Relaxed structures from a DFT study of O3 adsorbed on bare cubic TaN(100), distorted

They can include metastable forms and reference structures, such as a clean host or a free molecule. Learned potentials proposed many of the starting structures, and made any amorphous part.

A slab (48 N, 3 O and 48 Ta atoms), relaxed in r2SCAN+rVV10 with the first 32 atoms held:
99
Lattice="12.4087 0 0 0 12.4087 0 0 0 22" pbc="T T F"
N 0 0 5
N 3.102 0 5
N 6.204 0 5
N 9.306 0 5
Ta 1.551 1.551 5
Ta 4.653 1.551 5
Ta 7.755 1.551 5
Ta 10.858 1.551 5
N 0 3.102 5
N 3.102 3.102 5
N 6.204 3.102 5
N 9.306 3.102 5
Ta 1.551 4.653 5
Ta 4.653 4.653 5
Ta 7.755 4.653 5
Ta 10.858 4.653 5
N 0 6.204 5
N 3.102 6.204 5
N 6.204 6.204 5
N 9.306 6.204 5
Ta 1.551 7.755 5
Ta 4.653 7.755 5
Ta 7.755 7.755 5
Ta 10.858 7.755 5
N 0 9.306 5
N 3.102 9.306 5
N 6.204 9.306 5
N 9.306 9.306 5
Ta 1.551 10.858 5
Ta 4.653 10.858 5
Ta 7.755 10.858 5
Ta 10.858 10.858 5
N 4.602 1.358 7.104
N 10.852 1.378 7.142
N 1.613 1.739 7.096
N 7.782 1.712 7.147
Ta 9.459 3.102 7.114
N 1.613 4.464 7.096
N 7.781 4.493 7.147
N 4.601 4.845 7.104
N 10.854 4.827 7.142
Ta 2.889 6.226 7.148
Ta 9.18 6.231 7.126
N 4.607 7.577 7.106
N 10.866 7.609 7.117
N 7.734 7.921 7.122
N 1.528 7.968 7.102
Ta 9.438 9.306 7.099
N 1.528 10.645 7.102
N 7.734 10.691 7.121
N 4.608 11.038 7.106
N 10.866 11.004 7.117
Ta 2.89 12.387 7.148
Ta 9.18 12.381 7.126
Ta 6.291 0.003 7.23
Ta 3.333 3.101 7.162
Ta 6.07 3.102 7.181
Ta 12.323 3.102 7.222
Ta 0.15 6.214 7.201
Ta 6.289 6.201 7.23
Ta 3.284 9.307 7.15
Ta 6.036 9.306 7.188
Ta 0.15 12.399 7.201
Ta 12.214 9.306 7.376
Ta 7.628 1.44 9.242
Ta 4.769 1.464 9.223
Ta 1.444 1.638 9.209
Ta 10.988 1.672 9.242
Ta 10.988 4.532 9.242
Ta 1.444 4.566 9.209
Ta 4.772 4.742 9.224
Ta 7.627 4.765 9.242
Ta 7.633 7.646 9.225
Ta 1.496 7.715 9.201
Ta 4.776 7.674 9.22
N 9.203 9.306 9.248
Ta 1.496 10.899 9.201
Ta 4.774 10.936 9.219
Ta 7.634 10.966 9.225
N 9.318 3.102 9.348
N 3.156 9.306 9.342
N 3.074 0.021 9.404
N 9.288 0.005 9.355
N 3.14 3.102 9.359
N 3.074 6.183 9.404
N 9.288 6.199 9.354
N 12.377 0.006 9.512
N 6.233 3.102 9.536
N 12.378 6.199 9.512
Ta 10.928 7.887 9.478
N 6.212 9.306 9.528
Ta 10.928 10.725 9.478
N 0.191 9.307 9.642
N 6.185 0.002 9.912
N 0.037 3.102 9.913
N 6.187 6.202 9.919
O 10.746 8.111 11.394
O 10.746 10.501 11.394
O 11.178 9.306 12.098

A slab (48 N, 3 O and 48 Ta atoms), relaxed in r2SCAN+rVV10 with the first 32 atoms held:
99
Lattice="12.4087 0 0 0 12.4087 0 0 0 22" pbc="T T F"
N 0 0 5
N 3.102 0 5
N 6.204 0 5
N 9.306 0 5
Ta 1.551 1.551 5
Ta 4.653 1.551 5
Ta 7.755 1.551 5
Ta 10.858 1.551 5
N 0 3.102 5
N 3.102 3.102 5
N 6.204 3.102 5
N 9.306 3.102 5
Ta 1.551 4.653 5
Ta 4.653 4.653 5
Ta 7.755 4.653 5
Ta 10.858 4.653 5
N 0 6.204 5
N 3.102 6.204 5
N 6.204 6.204 5
N 9.306 6.204 5
Ta 1.551 7.755 5
Ta 4.653 7.755 5
Ta 7.755 7.755 5
Ta 10.858 7.755 5
N 0 9.306 5
N 3.102 9.306 5
N 6.204 9.306 5
N 9.306 9.306 5
Ta 1.551 10.858 5
Ta 4.653 10.858 5
Ta 7.755 10.858 5
Ta 10.858 10.858 5
Ta 9.199 0.035 7.116
N 4.593 1.373 7.113
N 7.736 1.719 7.134
N 1.565 1.755 7.067
Ta 9.466 3.088 7.122
Ta 12.248 3.128 7.109
N 7.73 4.46 7.126
N 4.613 4.847 7.093
N 10.855 4.789 7.142
Ta 0.144 6.207 7.148
Ta 2.868 6.194 7.128
Ta 9.167 6.154 7.12
N 4.616 7.564 7.102
N 10.813 7.575 7.118
N 7.799 7.917 7.148
N 1.592 7.955 7.082
Ta 9.471 9.314 7.125
N 1.581 10.658 7.103
N 7.793 10.702 7.145
N 4.595 11.042 7.106
N 10.87 11.038 7.134
Ta 0.141 0.024 7.209
Ta 2.9 0 7.184
Ta 6.287 0 7.217
N 10.874 1.425 7.172
Ta 3.274 3.125 7.155
Ta 6.032 3.094 7.197
N 1.535 4.503 7.167
Ta 6.307 6.205 7.219
Ta 3.32 9.303 7.163
Ta 6.074 9.309 7.18
Ta 12.301 9.3 7.235
Ta 7.611 1.444 9.228
Ta 1.508 1.452 9.168
Ta 4.753 1.462 9.229
Ta 4.748 4.705 9.197
Ta 7.628 4.759 9.218
Ta 4.765 7.703 9.208
Ta 7.619 7.665 9.233
Ta 1.445 7.772 9.179
Ta 10.947 7.857 9.204
Ta 10.974 10.749 9.231
Ta 1.462 10.8 9.206
Ta 4.754 10.947 9.225
Ta 7.613 10.969 9.237
N 3.109 3.109 9.327
N 9.306 3.095 9.287
N 3.063 6.198 9.322
N 9.29 6.214 9.337
N 9.292 12.405 9.349
N 12.378 3.089 9.376
N 12.384 6.158 9.391
N 3.13 9.296 9.372
N 9.309 9.308 9.366
N 6.219 3.096 9.543
N 3.07 12.381 9.473
N 12.36 12.402 9.499
N 6.23 9.316 9.555
Ta 10.821 1.544 9.837
Ta 1.543 4.61 9.813
Ta 10.825 4.669 9.811
N 0.042 9.287 9.814
N 6.175 0.002 9.932
N 6.161 6.202 9.856
O 10.746 1.511 11.548
O 1.654 4.612 11.523
O 10.703 4.744 11.517

A slab (48 N, 3 O and 48 Ta atoms), relaxed in r2SCAN+rVV10 with the first 32 atoms held:
99
Lattice="12.4087 0 0 0 12.4087 0 0 0 22" pbc="T T F"
N 0 0 5
N 3.102 0 5
N 6.204 0 5
N 9.306 0 5
Ta 1.551 1.551 5
Ta 4.653 1.551 5
Ta 7.755 1.551 5
Ta 10.858 1.551 5
N 0 3.102 5
N 3.102 3.102 5
N 6.204 3.102 5
N 9.306 3.102 5
Ta 1.551 4.653 5
Ta 4.653 4.653 5
Ta 7.755 4.653 5
Ta 10.858 4.653 5
N 0 6.204 5
N 3.102 6.204 5
N 6.204 6.204 5
N 9.306 6.204 5
Ta 1.551 7.755 5
Ta 4.653 7.755 5
Ta 7.755 7.755 5
Ta 10.858 7.755 5
N 0 9.306 5
N 3.102 9.306 5
N 6.204 9.306 5
N 9.306 9.306 5
Ta 1.551 10.858 5
Ta 4.653 10.858 5
Ta 7.755 10.858 5
Ta 10.858 10.858 5
N 4.618 1.53 7.072
N 11.013 1.591 7.085
N 1.617 1.69 7.093
N 7.505 1.76 7.094
N 10.819 4.602 7.077
N 7.745 4.654 7.1
Ta 0.203 6.009 7.132
N 11.061 7.57 7.122
N 1.546 7.747 7.105
Ta 3.272 9.108 7.127
Ta 9.447 9.184 7.134
Ta 12.309 9.321 7.143
N 1.661 10.606 7.124
N 7.802 10.712 7.099
N 4.612 10.893 7.09
N 10.722 10.967 7.092
Ta 9.231 0.125 7.151
Ta 9.292 2.931 7.152
Ta 0.203 3.305 7.167
Ta 3.189 3.334 7.242
Ta 5.966 3.332 7.186
Ta 5.99 6.129 7.205
Ta 3.184 6.162 7.183
Ta 9.329 6.244 7.238
N 7.668 7.717 7.165
Ta 6.036 9.153 7.156
Ta 0.069 12.354 7.165
Ta 2.954 12.371 7.175
Ta 6.261 12.401 7.204
N 1.724 4.71 7.879
N 4.67 7.643 7.894
N 4.585 4.786 8.129
Ta 1.447 1.363 9.212
Ta 7.73 1.417 9.209
Ta 10.959 1.369 9.216
Ta 4.76 1.475 9.193
Ta 7.939 4.697 9.212
Ta 10.749 4.72 9.202
Ta 10.752 7.624 9.226
Ta 1.419 10.947 9.233
Ta 10.968 10.948 9.2
Ta 7.671 10.971 9.209
Ta 4.783 11.077 9.206
N 3.008 2.797 9.309
N 6.324 2.989 9.339
Ta 7.978 7.565 9.274
N 9.38 2.986 9.398
N 0.01 3.078 9.444
N 6.461 6.144 9.419
N 2.918 6.433 9.416
N 9.315 9.328 9.353
N 12.365 9.256 9.351
N 3.051 9.388 9.426
N 12.393 6.154 9.5
N 6.234 9.351 9.489
N 9.338 12.329 9.502
N 3.08 12.358 9.458
Ta 1.567 4.551 9.831
Ta 4.6 8.089 9.806
N 6.261 0.052 9.915
Ta 1.45 7.77 9.918
N 9.364 6.154 9.997
N 12.397 12.35 9.967
Ta 4.359 5.291 10.144
O 2.888 4.59 11.253
O 4.747 6.864 11.278
O 1.415 7.874 11.635

A slab (48 N, 3 O and 48 Ta atoms), relaxed in rev-vdW-DF2 with the first 32 atoms held:
99
Lattice="12.4534 0 0 0 12.4534 0 0 0 22.0792" pbc="T T F"
N 0 0 5.018
N 3.113 0 5.018
N 6.226 0 5.018
N 9.339 0 5.018
Ta 1.557 1.557 5.018
Ta 4.67 1.557 5.018
Ta 7.783 1.557 5.018
Ta 10.897 1.557 5.018
N 0 3.113 5.018
N 3.113 3.113 5.018
N 6.226 3.113 5.018
N 9.339 3.113 5.018
Ta 1.557 4.67 5.018
Ta 4.67 4.67 5.018
Ta 7.783 4.67 5.018
Ta 10.897 4.67 5.018
N 0 6.226 5.018
N 3.113 6.226 5.018
N 6.226 6.226 5.018
N 9.339 6.226 5.018
Ta 1.557 7.783 5.018
Ta 4.67 7.783 5.018
Ta 7.783 7.783 5.018
Ta 10.897 7.783 5.018
N 0 9.339 5.018
N 3.113 9.339 5.018
N 6.226 9.339 5.018
N 9.339 9.339 5.018
Ta 1.557 10.897 5.018
Ta 4.67 10.897 5.018
Ta 7.783 10.897 5.018
Ta 10.897 10.897 5.018
N 4.644 1.373 7.146
N 1.592 1.74 7.142
N 1.592 4.485 7.142
N 4.643 4.852 7.146
N 4.645 7.608 7.146
N 10.902 7.631 7.146
N 7.78 7.944 7.149
N 1.55 7.977 7.144
Ta 9.485 9.339 7.133
N 1.55 10.703 7.144
N 7.78 10.735 7.148
N 10.902 11.049 7.146
N 4.646 11.073 7.146
N 10.899 1.392 7.16
N 7.8 1.718 7.171
Ta 3.312 3.112 7.187
Ta 6.104 3.113 7.223
Ta 9.482 3.113 7.162
N 7.799 4.509 7.171
N 10.9 4.836 7.16
Ta 0.139 6.236 7.228
Ta 2.932 6.232 7.174
Ta 9.217 6.238 7.169
Ta 3.283 9.341 7.174
Ta 6.085 9.339 7.229
Ta 0.139 12.444 7.228
Ta 2.933 12.448 7.174
Ta 9.217 12.441 7.169
Ta 6.331 0.003 7.258
Ta 12.356 3.113 7.258
Ta 6.329 6.224 7.258
Ta 12.273 9.339 7.358
Ta 1.522 7.75 9.248
Ta 1.522 10.931 9.248
Ta 4.754 1.52 9.264
Ta 7.683 1.486 9.277
Ta 1.484 1.601 9.253
Ta 10.992 1.649 9.271
Ta 1.484 4.625 9.253
Ta 10.992 4.577 9.271
Ta 4.756 4.708 9.265
Ta 7.682 4.742 9.277
Ta 4.769 7.745 9.261
Ta 7.691 7.692 9.258
N 9.252 9.339 9.297
Ta 4.767 10.932 9.259
Ta 7.693 10.987 9.258
N 9.335 0.009 9.407
N 3.151 3.113 9.442
N 9.332 3.113 9.419
N 9.335 6.218 9.406
N 3.172 9.339 9.42
N 3.093 0.016 9.454
N 12.435 0.007 9.546
N 3.093 6.21 9.454
N 12.436 6.221 9.546
Ta 10.974 7.893 9.51
Ta 10.974 10.786 9.51
N 6.245 3.113 9.611
N 0.171 9.341 9.633
N 6.245 9.339 9.585
N 6.197 0.008 9.798
N 0.043 3.113 9.786
N 6.199 6.218 9.805
O 10.81 8.115 11.43
O 10.81 10.564 11.43
O 11.206 9.339 12.157

A slab (48 N, 3 O and 48 Ta atoms), relaxed in vdW-DF2 with the first 32 atoms held:
99
Lattice="12.7711 0 0 0 12.7711 0 0 0 22.6424" pbc="T T F"
N 0 0 5.146
N 3.193 0 5.146
N 6.385 0 5.146
N 9.578 0 5.146
Ta 1.596 1.596 5.146
Ta 4.789 1.596 5.146
Ta 7.981 1.596 5.146
Ta 11.175 1.596 5.146
N 0 3.193 5.146
N 3.193 3.193 5.146
N 6.385 3.193 5.146
N 9.578 3.193 5.146
Ta 1.596 4.789 5.146
Ta 4.789 4.789 5.146
Ta 7.981 4.789 5.146
Ta 11.175 4.789 5.146
N 0 6.385 5.146
N 3.193 6.385 5.146
N 6.385 6.385 5.146
N 9.578 6.385 5.146
Ta 1.596 7.981 5.146
Ta 4.789 7.981 5.146
Ta 7.981 7.981 5.146
Ta 11.175 7.981 5.146
N 0 9.578 5.146
N 3.193 9.578 5.146
N 6.385 9.578 5.146
N 9.578 9.578 5.146
Ta 1.596 11.175 5.146
Ta 4.789 11.175 5.146
Ta 7.981 11.175 5.146
Ta 11.175 11.175 5.146
N 4.729 1.44 7.35
N 1.65 1.805 7.336
Ta 3.421 3.192 7.348
Ta 9.779 3.193 7.31
N 1.65 4.579 7.336
N 4.727 4.944 7.35
Ta 9.535 6.535 7.344
N 4.708 7.771 7.334
N 7.88 8.121 7.319
N 1.641 8.165 7.25
N 1.641 10.992 7.25
N 7.88 11.034 7.318
N 4.709 11.387 7.334
Ta 9.535 12.621 7.344
Ta 2.959 0.02 7.384
N 11.138 1.376 7.395
N 8.087 1.706 7.364
Ta 6.285 3.193 7.384
Ta 12.703 3.193 7.44
N 8.086 4.681 7.364
N 11.139 5.01 7.395
Ta 2.958 6.365 7.384
N 11.196 7.926 7.385
Ta 3.421 9.579 7.357
Ta 6.188 9.578 7.355
Ta 12.575 9.578 7.383
N 11.196 11.231 7.385
Ta 6.432 0.031 7.48
Ta 0.126 6.404 7.474
Ta 6.43 6.354 7.48
Ta 9.662 9.578 7.479
Ta 0.126 12.753 7.474
Ta 1.544 7.865 9.437
N 0.397 9.579 9.415
N 9.193 9.578 9.439
Ta 1.544 11.292 9.437
Ta 7.814 1.435 9.543
Ta 1.481 1.7 9.537
Ta 11.347 1.752 9.549
Ta 11.347 4.633 9.549
Ta 1.481 4.685 9.537
Ta 7.813 4.952 9.543
Ta 4.885 7.876 9.522
Ta 7.759 7.894 9.521
N 3.288 9.578 9.535
Ta 4.882 11.277 9.521
Ta 7.76 11.261 9.521
Ta 4.917 1.471 9.553
N 3.195 3.193 9.568
N 9.684 3.193 9.569
Ta 4.918 4.916 9.554
N 3.185 0.074 9.704
N 3.185 6.311 9.704
N 9.517 6.444 9.654
N 9.517 12.712 9.655
N 6.445 3.193 9.752
N 12.644 6.512 9.85
N 6.298 9.578 9.789
N 12.643 12.645 9.85
N 6.335 0.019 10.294
N 0.044 3.193 10.282
N 6.337 6.366 10.301
Ta 10.98 7.679 10.721
Ta 10.98 11.477 10.721
O 11.173 9.578 11.277
O 10.839 6.888 12.278
O 10.839 12.268 12.278

A slab (48 N, 3 O and 48 Ta atoms), relaxed in rev-vdW-DF2 with the first 32 atoms held:
99
Lattice="12.4534 0 0 0 12.4534 0 0 0 22.0792" pbc="T T F"
N 0 0 5.018
N 3.113 0 5.018
N 6.226 0 5.018
N 9.339 0 5.018
Ta 1.557 1.557 5.018
Ta 4.67 1.557 5.018
Ta 7.783 1.557 5.018
Ta 10.897 1.557 5.018
N 0 3.113 5.018
N 3.113 3.113 5.018
N 6.226 3.113 5.018
N 9.339 3.113 5.018
Ta 1.557 4.67 5.018
Ta 4.67 4.67 5.018
Ta 7.783 4.67 5.018
Ta 10.897 4.67 5.018
N 0 6.226 5.018
N 3.113 6.226 5.018
N 6.226 6.226 5.018
N 9.339 6.226 5.018
Ta 1.557 7.783 5.018
Ta 4.67 7.783 5.018
Ta 7.783 7.783 5.018
Ta 10.897 7.783 5.018
N 0 9.339 5.018
N 3.113 9.339 5.018
N 6.226 9.339 5.018
N 9.339 9.339 5.018
Ta 1.557 10.897 5.018
Ta 4.67 10.897 5.018
Ta 7.783 10.897 5.018
Ta 10.897 10.897 5.018
N 4.654 1.539 7.112
N 11.058 1.581 7.138
N 1.626 1.686 7.133
N 7.556 1.755 7.129
N 10.874 4.647 7.116
N 7.772 4.675 7.125
N 11.084 7.605 7.15
N 1.554 7.783 7.143
N 1.659 10.672 7.143
N 7.829 10.747 7.142
N 4.641 10.927 7.114
N 10.797 11.004 7.132
Ta 9.273 0.096 7.189
Ta 9.349 2.983 7.189
Ta 0.184 3.302 7.195
Ta 6.009 3.336 7.215
Ta 0.201 6.051 7.164
Ta 6.013 6.15 7.233
Ta 3.185 6.184 7.209
N 7.693 7.741 7.179
Ta 3.275 9.155 7.159
Ta 6.071 9.198 7.199
Ta 9.451 9.23 7.179
Ta 12.367 9.344 7.17
Ta 0.096 12.413 7.206
Ta 3.001 12.42 7.206
Ta 6.3 12.428 7.232
Ta 3.204 3.339 7.26
Ta 9.358 6.268 7.252
N 1.715 4.705 7.899
N 4.681 7.675 7.905
N 4.595 4.792 8.149
Ta 1.492 1.399 9.245
Ta 7.834 1.447 9.243
Ta 4.76 1.506 9.219
Ta 7.924 4.689 9.241
Ta 10.776 4.71 9.242
Ta 10.941 10.944 9.232
Ta 4.772 11.083 9.233
Ta 10.916 1.413 9.262
N 3.07 2.812 9.346
Ta 7.968 7.637 9.292
Ta 10.797 7.688 9.261
Ta 1.45 10.974 9.251
Ta 7.766 10.968 9.26
N 6.35 2.997 9.366
N 6.464 6.178 9.432
N 2.91 6.47 9.426
N 12.402 9.308 9.393
N 9.397 3.004 9.496
N 0.003 3.085 9.482
N 12.424 6.188 9.534
N 3.063 9.424 9.46
N 6.286 9.365 9.527
N 9.356 9.367 9.455
N 3.093 12.405 9.522
N 9.371 12.377 9.623
N 6.306 0.037 9.759
Ta 4.631 8.112 9.837
N 12.414 12.409 9.791
Ta 1.471 4.634 9.861
N 9.374 6.186 9.915
Ta 1.455 7.832 9.957
Ta 4.302 5.288 10.169
O 2.801 4.625 11.287
O 4.735 6.855 11.305
O 1.421 7.923 11.687

A slab (48 N, 3 O and 48 Ta atoms), relaxed in vdW-DF2 with the first 32 atoms held:
99
Lattice="12.7711 0 0 0 12.7711 0 0 0 22.6424" pbc="T T F"
N 0 0 5.146
N 3.193 0 5.146
N 6.385 0 5.146
N 9.578 0 5.146
Ta 1.596 1.596 5.146
Ta 4.789 1.596 5.146
Ta 7.981 1.596 5.146
Ta 11.175 1.596 5.146
N 0 3.193 5.146
N 3.193 3.193 5.146
N 6.385 3.193 5.146
N 9.578 3.193 5.146
Ta 1.596 4.789 5.146
Ta 4.789 4.789 5.146
Ta 7.981 4.789 5.146
Ta 11.175 4.789 5.146
N 0 6.385 5.146
N 3.193 6.385 5.146
N 6.385 6.385 5.146
N 9.578 6.385 5.146
Ta 1.596 7.981 5.146
Ta 4.789 7.981 5.146
Ta 7.981 7.981 5.146
Ta 11.175 7.981 5.146
N 0 9.578 5.146
N 3.193 9.578 5.146
N 6.385 9.578 5.146
N 9.578 9.578 5.146
Ta 1.596 11.175 5.146
Ta 4.789 11.175 5.146
Ta 7.981 11.175 5.146
Ta 11.175 11.175 5.146
N 4.755 1.558 7.213
Ta 6.55 0.109 7.35
N 11.35 1.611 7.319
N 1.758 1.714 7.307
N 7.708 1.955 7.271
Ta 0.24 3.311 7.338
N 11.203 4.72 7.333
N 7.925 4.844 7.307
N 11.359 7.767 7.289
N 1.546 7.949 7.261
Ta 9.703 9.482 7.344
N 7.997 11.031 7.279
N 4.794 11.281 7.268
N 11.018 11.306 7.298
Ta 2.96 12.659 7.314
Ta 9.523 0.094 7.353
Ta 9.636 3.031 7.361
Ta 3.298 3.422 7.405
Ta 6.145 3.473 7.391
Ta 0.224 6.15 7.35
Ta 3.185 6.297 7.435
Ta 6.099 6.394 7.444
Ta 9.563 6.433 7.445
N 7.877 7.96 7.369
Ta 3.325 9.313 7.356
Ta 6.17 9.419 7.387
Ta 12.618 9.566 7.364
N 1.712 10.815 7.388
Ta 0.045 12.706 7.392
N 1.681 4.687 8.207
N 4.684 4.969 8.416
N 4.785 7.935 8.359
Ta 5.156 1.77 9.448
Ta 5.001 11.636 9.422
Ta 1.506 1.142 9.531
Ta 8.265 1.542 9.483
Ta 8.137 4.821 9.482
Ta 10.976 4.96 9.503
Ta 10.974 7.921 9.489
Ta 1.392 11.042 9.501
Ta 11.287 11.232 9.507
Ta 8.083 11.309 9.451
Ta 11.401 1.395 9.601
N 3.2 2.637 9.594
N 6.693 3.123 9.612
N 12.556 6.434 9.582
Ta 8.191 7.812 9.553
N 6.541 9.787 9.623
N 3.124 12.465 9.581
N 9.807 3.101 9.687
N 6.693 6.293 9.701
N 12.629 9.431 9.696
N 9.534 9.682 9.656
N 2.77 6.403 9.75
N 2.738 9.355 9.797
N 0.266 2.966 9.925
N 9.733 12.742 9.904
N 6.646 0.144 9.979
Ta 2.017 4.114 10.132
Ta 4.675 8.906 10.148
N 9.598 6.383 10.29
Ta 1.27 7.808 10.305
N 0.016 12.588 10.324
Ta 4.556 5.843 10.382
O 3.681 4.53 11.428
O 4.86 7.524 11.486
O 1.208 7.732 12.063

A slab (48 N and 48 Ta atoms), relaxed in vdW-DF2 with the first 32 atoms held:
96
Lattice="12.7711 0 0 0 12.7711 0 0 0 22.6424" pbc="T T F"
N 0 0 5.146
N 3.193 0 5.146
N 6.385 0 5.146
N 9.578 0 5.146
Ta 1.596 1.596 5.146
Ta 4.789 1.596 5.146
Ta 7.981 1.596 5.146
Ta 11.175 1.596 5.146
N 0 3.193 5.146
N 3.193 3.193 5.146
N 6.385 3.193 5.146
N 9.578 3.193 5.146
Ta 1.596 4.789 5.146
Ta 4.789 4.789 5.146
Ta 7.981 4.789 5.146
Ta 11.175 4.789 5.146
N 0 6.385 5.146
N 3.193 6.385 5.146
N 6.385 6.385 5.146
N 9.578 6.385 5.146
Ta 1.596 7.981 5.146
Ta 4.789 7.981 5.146
Ta 7.981 7.981 5.146
Ta 11.175 7.981 5.146
N 0 9.578 5.146
N 3.193 9.578 5.146
N 6.385 9.578 5.146
N 9.578 9.578 5.146
Ta 1.596 11.175 5.146
Ta 4.789 11.175 5.146
Ta 7.981 11.175 5.146
Ta 11.175 11.175 5.146
Ta 12.584 9.578 7.247
N 8.082 1.663 7.311
N 1.615 1.757 7.301
Ta 3.404 3.192 7.343
Ta 9.778 3.193 7.321
N 1.615 4.627 7.301
N 8.081 4.723 7.311
Ta 9.675 6.617 7.338
N 4.702 7.799 7.335
N 1.603 8.227 7.343
N 1.603 10.929 7.343
N 4.704 11.358 7.335
Ta 9.675 12.538 7.338
N 4.706 1.425 7.352
N 11.155 1.384 7.436
Ta 6.283 3.193 7.36
N 4.705 4.959 7.352
N 11.156 5.002 7.436
Ta 2.924 6.428 7.381
N 7.97 8.133 7.354
Ta 3.384 9.579 7.402
Ta 6.252 9.578 7.393
Ta 9.75 9.578 7.373
N 7.97 11.023 7.353
Ta 2.925 12.728 7.381
Ta 12.695 3.193 7.48
Ta 6.427 6.387 7.484
Ta 0.034 6.518 7.526
Ta 0.034 12.638 7.526
Ta 6.429 12.769 7.484
N 11.237 8.022 8.03
N 11.237 11.134 8.03
Ta 7.839 1.447 9.523
Ta 4.936 1.453 9.539
Ta 1.463 1.691 9.534
Ta 1.463 4.694 9.534
Ta 4.938 4.934 9.54
Ta 7.838 4.939 9.523
Ta 4.934 7.888 9.531
Ta 4.932 11.265 9.53
Ta 11.332 1.754 9.596
N 3.192 3.193 9.554
N 9.611 3.193 9.586
Ta 11.332 4.631 9.596
Ta 7.811 7.842 9.576
Ta 1.529 7.866 9.555
N 3.264 9.578 9.562
Ta 1.529 11.291 9.555
Ta 7.812 11.313 9.576
N 3.173 0.025 9.672
N 6.412 3.193 9.727
N 3.173 6.36 9.672
N 9.521 6.418 9.704
N 9.521 12.739 9.705
N 6.38 9.578 9.805
N 9.522 9.578 9.756
N 0.073 9.579 9.92
N 12.717 0.01 10.003
N 12.718 6.377 10.003
Ta 11.213 8.075 9.996
Ta 11.213 11.08 9.996
N 6.382 0.007 10.307
N 0.056 3.193 10.297
N 6.384 6.378 10.314
